Relaxed structures: GaAs/In0.4375Al0.5625As0.875P0.125 on GaAs(001)

Each layer is strained to the substrate's lattice, and an alloy is one quasirandom cell.

A superlattice of the two layers (Al13As44Ga24In11P4), relaxed in r2SCAN:
96
Lattice="7.9917 0 0 0 7.9917 0 0 0 34.9077" pbc="T T T"
Ga 4.019 4.021 0.722
Ga 7.973 4.059 0.676
Ga 7.984 7.93 0.66
Ga 4.005 7.964 0.727
As 1.989 4.007 2.09
As 6.008 4.026 2.134
As 1.983 7.978 2.096
As 6.011 7.959 2.121
Ga 1.985 1.999 3.499
Ga 6.007 1.994 3.504
Ga 1.995 5.991 3.522
Ga 5.998 5.996 3.564
As 0.002 1.998 4.932
As 3.995 1.997 4.911
As 3.987 5.994 4.946
As 0.011 5.993 4.953
Ga 3.993 0.007 6.344
Ga 3.994 3.989 6.346
Ga 0.003 0.003 6.351
Ga 0.002 3.992 6.352
As 1.999 0.003 7.762
As 5.993 0.002 7.759
As 1.997 3.992 7.765
As 5.994 3.993 7.762
Ga 1.996 1.996 9.176
Ga 5.996 1.996 9.177
Ga 1.996 5.995 9.174
Ga 5.995 5.995 9.175
As 0.002 1.991 10.594
As 3.993 1.998 10.58
As 0.001 5.999 10.598
As 3.994 5.993 10.584
Ga 0.002 0.004 12.028
Ga 3.993 0.003 11.991
Ga 0.005 3.991 12.001
Ga 3.99 3.992 11.993
As 2.019 0.003 13.431
As 5.972 0.01 13.419
As 2.003 3.99 13.422
As 5.988 3.985 13.395
Ga 5.97 2.009 14.84
Ga 2.014 5.991 14.837
Ga 5.977 5.982 14.795
Ga 2.022 1.999 14.856
As 7.985 1.983 16.209
As 7.97 6.005 16.173
As 4.003 2.069 16.312
As 4.019 5.916 16.251
Al 4.014 4.023 17.78
In 7.971 4.009 17.807
In 4.046 7.959 17.861
In 7.932 7.974 17.851
As 2.107 4.112 19.281
As 5.88 4.002 19.351
As 1.986 7.88 19.42
P 5.996 7.977 19.482
In 2.04 2.039 20.836
Al 5.962 1.982 20.751
Al 6.007 5.997 20.794
Al 1.983 5.952 20.875
As 7.863 2.103 22.24
P 7.958 5.886 22.161
As 4.03 5.993 22.264
As 4.138 1.992 22.356
Al 4.054 4.014 23.715
Al 7.924 4.055 23.671
In 7.924 7.937 23.687
Al 4.052 7.969 23.721
As 1.985 4.005 24.993
As 2.093 7.988 25.111
As 5.997 4.017 25.212
As 5.881 7.984 25.325
In 2.033 2.036 26.688
Al 5.961 2.037 26.689
In 2.044 5.96 26.698
Al 5.963 5.966 26.688
As 7.89 1.991 28.146
As 7.886 6.005 28.126
As 4.103 2.107 28.281
As 4.122 5.882 28.257
Al 4.056 4.016 29.797
In 7.934 4.009 29.754
In 4.084 7.971 29.796
In 7.898 7.982 29.785
As 2.081 4.113 31.215
As 1.987 7.884 31.302
As 5.91 4 31.389
P 5.999 7.985 31.461
In 2.016 2.025 32.746
Al 5.986 1.966 32.761
Al 1.962 5.975 32.789
Al 6.028 6.022 32.793
As 7.904 2.006 34.247
P 0 5.983 34.16
As 3.995 5.996 34.179
As 4.094 1.993 34.28
